Relaxed crystal structures

Ti5O9 (P1), relaxed in r2SCAN+U:
{"group": "P1", "cell": {"a": 5.625, "b": 7.113, "c": 8.529, "alpha": 70.14, "beta": 75, "gamma": 71.65}, "sites": [["Ti", "1a", 0, 0, 0], ["Ti", "1a", -0.0055, 0.5005, -0.0014], ["Ti", "1a", 0.0718, 0.4759, 0.6206], ["Ti", "1a", 0.0891, 0.9744, 0.6209], ["Ti", "1a", 0.3747, 0.169, 0.2096], ["Ti", "1a", 0.3824, 0.665, 0.2118], ["Ti", "1a", 0.4537, 0.15, 0.8426], ["Ti", "1a", 0.444, 0.6528, 0.8368], ["Ti", "1a", 0.7214, 0.3254, 0.4151], ["Ti", "1a", 0.7327, 0.8162, 0.4253], ["O", "1a", -0.0011, 0.3177, 0.2145], ["O", "1a", 0.1113, 0.6673, 0.4057], ["O", "1a", 0.1357, 0.6968, 0.0474], ["O", "1a", 0.1297, 0.6739, 0.7431], ["O", "1a", 0.3093, 0.9844, 0.0876], ["O", "1a", 0.3045, 0.9655, 0.7844], ["O", "1a", 0.3553, 0.9647, 0.4453], ["O", "1a", 0.4077, 0.3552, 0.9579], ["O", "1a", 0.4399, 0.3331, 0.6272], ["O", "1a", 0.4771, 0.35, 0.2925], ["O", "1a", 0.6515, 0.6175, 0.3493], ["O", "1a", 0.6581, 0.6264, 0.0048], ["O", "1a", 0.7217, 0.6258, 0.6637], ["O", "1a", 0.7529, 0.0092, 0.1805], ["O", "1a", 0.7952, 0.0247, 0.8412], ["O", "1a", 0.8201, 0.0213, 0.5029], ["O", "1a", 0.99, 0.2815, 0.5561], ["O", "1a", 1.0332, 0.2958, 0.8789]]}

TiO2 (Pbca), relaxed in r2SCAN+U:
{"group": "Pbca", "cell": {"a": 9.371, "b": 4.953, "c": 4.804}, "sites": [["Ti", "8c", 0.8849, 0.0406, 0.2519], ["O", "8c", 0.789, 0.3763, 0.1383], ["O", "8c", 0.9755, 0.7374, 0.4962]]}

TiO (I4/mmm), relaxed in r2SCAN+U:
{"group": "I4/mmm", "cell": {"a": 3.144, "c": 4.293}, "sites": [["Ti", "2a", 0, 0, 0], ["O", "2b", 0, 0, 0.5]]}

Ti3O4 (Cmc21), relaxed in r2SCAN+U:
{"group": "Cmc2_1", "cell": {"a": 2.98, "b": 9.945, "c": 9.762}, "sites": [["Ti", "4a", 0, 0.1205, 0], ["Ti", "4a", 0, 0.1389, 0.3505], ["Ti", "4a", 0, 0.3734, 0.16], ["O", "4a", 0, 0.0331, 0.1861], ["O", "4a", 0, 0.2147, 0.8129], ["O", "4a", 0, 0.2411, 0.5381], ["O", "4a", 0, 0.4777, 0.954]]}

Ti3O4 (Pnma), relaxed in r2SCAN+U:
{"group": "Pnma", "cell": {"a": 10.314, "b": 2.841, "c": 9.106}, "sites": [["Ti", "4c", 0.3761, 0.25, 0.7487], ["Ti", "4c", 0.8668, 0.25, 0.4364], ["Ti", "4c", 0.1268, 0.25, 0.9058], ["O", "4c", 0.0196, 0.25, 0.1216], ["O", "4c", 0.2811, 0.25, 0.5449], ["O", "4c", 0.0647, 0.25, 0.4063], ["O", "4c", 0.2818, 0.25, 0.268]]}

Ti3O4 (I41md), relaxed in r2SCAN+U:
{"group": "I4_1md", "cell": {"a": 5.993, "c": 8.943}, "sites": [["Ti", "4a", 0, 0, 0], ["Ti", "8b", 0, 0.2414, 0.6205], ["O", "8b", 0, 0.2444, 0.3852], ["O", "8b", 0, 0.2458, 0.8581]]}

MgSc2O4 (I-42d), no spin, relaxed in r2SCAN+U:
{"group": "I-42d", "cell": {"a": 7.061, "c": 6.304}, "sites": [["Mg", "4a", 0, 0, 0], ["Sc", "8d", 0.6975, 0.25, 0.125], ["O", "16e", 0.0494, 0.7612, 0.3479]]}

Ti3O4 (Pnma), relaxed in r2SCAN:
{"group": "Pnma", "cell": {"a": 10.142, "b": 2.843, "c": 8.945}, "sites": [["Ti", "4c", 0.3831, 0.25, 0.754], ["Ti", "4c", 0.8666, 0.25, 0.4309], ["Ti", "4c", 0.1315, 0.25, 0.9027], ["O", "4c", 0.0184, 0.25, 0.1219], ["O", "4c", 0.2829, 0.25, 0.5475], ["O", "4c", 0.0639, 0.25, 0.4105], ["O", "4c", 0.2774, 0.25, 0.2689]]}
